Relaxed structures: I4/mmm In(101) on Pm-3m CuAu3(100)

5 cells of In(101) on 3 of CuAu3(100), with [10-1] along [011]; the film is strained by +2.6% and −1.9% in the plane and −0.3% along its normal. The learned potential PET-MAD placed the film on the substrate, for up to three pairs of terminations. DFT then relaxed up to 6 Å on each side of the interface, with the rest of the substrate held and the rest of the film rigid, and the same atoms of each slab alone.

The interface (Au27Cu9In25), relaxed in r2SCAN+rVV10:
61
Lattice="3.9988 3.9988 0 -7.9975 3.9988 0 0 0 35.84" pbc="T T F"
Au 0.001 1.996 6.58
Au -5.997 3.995 6.579
Au -1.998 3.995 6.579
Au 2 3.995 6.579
Au -3.998 5.995 6.58
Au 0.001 5.995 6.58
Cu 0 0.001 8.519
Cu -3.999 4 8.519
Cu 0 4 8.519
Au -2 1.997 8.56
Au -5.998 5.996 8.56
Au -2 5.996 8.56
Au -3.998 1.999 10.549
Au 0.001 1.999 10.549
Au -5.998 3.998 10.549
Au -1.999 3.998 10.549
Au 2 3.998 10.549
Au -3.998 5.998 10.549
Au -2.006 2.01 12.542
Cu -7.995 3.998 12.544
Cu -3.997 4 12.546
Cu -0.006 4.006 12.546
Au -5.992 5.995 12.539
Au -1.997 5.999 12.552
Au 0 2.002 14.526
Au -5.986 4.008 14.548
Au 1.989 4.006 14.518
Au -3.996 2.014 14.566
Au -2.007 4.003 14.558
Au -4.003 6.001 14.553
Cu -3.999 7.993 16.341
Cu -3.981 4.037 16.437
Cu -0.028 3.994 16.372
Au -1.978 1.955 16.65
Au -1.981 6.037 16.644
Au 1.96 2.043 16.651
In -1.889 3.958 18.551
In -4.105 6.306 18.566
In 0.211 1.396 18.659
In 1.202 4.39 18.745
In -4.956 3.288 18.85
In -0.543 2.772 21.332
In 2.733 3.522 21.341
In -2.884 5.166 21.311
In -3.667 1.947 21.375
In -6.159 4.405 21.398
In -1.402 1.106 24.097
In 1.797 1.905 24.097
In -3.801 3.505 24.097
In -0.602 4.305 24.097
In -3.001 6.704 24.097
In 0.48 0.58 26.715
In -1.919 2.98 26.715
In 1.28 3.779 26.715
In -4.318 5.379 26.715
In -1.119 6.179 26.715
In -3.244 1.657 29.415
In -0.046 2.457 29.415
In 3.154 3.257 29.415
In -5.644 4.057 29.415
In -2.445 4.856 29.415

The strained slab of I4/mmm In(101) alone (In25), relaxed in r2SCAN+rVV10:
25
Lattice="3.9988 3.9988 0 -7.9975 3.9988 0 0 0 24" pbc="T T F"
In 0.05 1.151 6.619
In -2.349 3.552 6.618
In 0.849 4.351 6.619
In -4.747 5.951 6.619
In -1.548 6.752 6.618
In -3.779 2.125 9.309
In -0.58 2.924 9.309
In 2.619 3.724 9.31
In -6.178 4.523 9.309
In -2.979 5.323 9.309
In -1.892 1.582 11.989
In 1.307 2.382 11.989
In -4.291 3.981 11.989
In -1.092 4.781 11.989
In -3.491 7.18 11.989
In -0.009 1.057 14.608
In -2.409 3.456 14.608
In 0.79 4.256 14.608
In -4.808 5.855 14.608
In -1.609 6.655 14.608
In -3.734 2.134 17.308
In -0.535 2.933 17.308
In 2.664 3.733 17.308
In -6.134 4.533 17.308
In -2.935 5.333 17.308

The interface (Au27Cu9In25), relaxed in r2SCAN+rVV10:
61
Lattice="3.9988 3.9988 0 -7.9975 3.9988 0 0 0 38.4" pbc="T T F"
Au -1.997 1.996 7.691
Au -5.996 5.995 7.691
Au -1.997 5.995 7.691
Cu 0.001 0.002 7.921
Cu -3.998 4 7.921
Cu 0.001 4 7.921
Au -4 2 9.749
Au -0.002 2 9.749
Au -4 5.999 9.749
Au -5.999 4 9.75
Au -2 4 9.75
Au 1.998 4 9.75
Cu -0.005 0.002 11.75
Cu -4.003 4.001 11.75
Cu -0.005 4.001 11.75
Au -1.999 2 11.769
Au 2 2 11.769
Au -1.999 5.999 11.769
Au -3.989 2.005 13.761
Au -0.002 2.009 13.751
Au -5.998 4.006 13.764
Au -1.997 4.001 13.761
Au 1.999 4.01 13.769
Au -4.003 6.005 13.764
Cu -3.985 3.998 15.749
Au -1.982 5.995 15.742
Cu -0.011 0.028 15.76
Au -1.967 2.013 15.784
Au 1.961 2.031 15.761
Cu 0.006 4.014 15.79
Au -5.994 4.012 17.711
Au -4 6.016 17.703
Au -3.993 2.029 17.77
Au -2.005 4.034 17.792
Au 2.012 4.021 17.807
Au 0.008 2.027 17.861
In -5.785 5.786 19.944
In -0.124 4.137 19.981
In -2.496 6.503 20.054
In -3.353 3.353 20.193
In -0.951 0.934 20.282
In 1.302 3.209 22.699
In -4.31 4.867 22.718
In -1.053 5.595 22.736
In -7.415 3.971 22.81
In -1.87 2.42 22.852
In 0.114 1.519 25.538
In -5.484 3.119 25.538
In -2.285 3.918 25.538
In 0.914 4.718 25.538
In -4.684 6.318 25.538
In -3.602 2.593 28.156
In -0.403 3.393 28.156
In 2.796 4.193 28.156
In -6.001 4.993 28.156
In -2.802 5.792 28.156
In -1.728 2.071 30.856
In 1.471 2.871 30.856
In -7.327 3.67 30.856
In -4.128 4.47 30.856
In -0.929 5.27 30.856
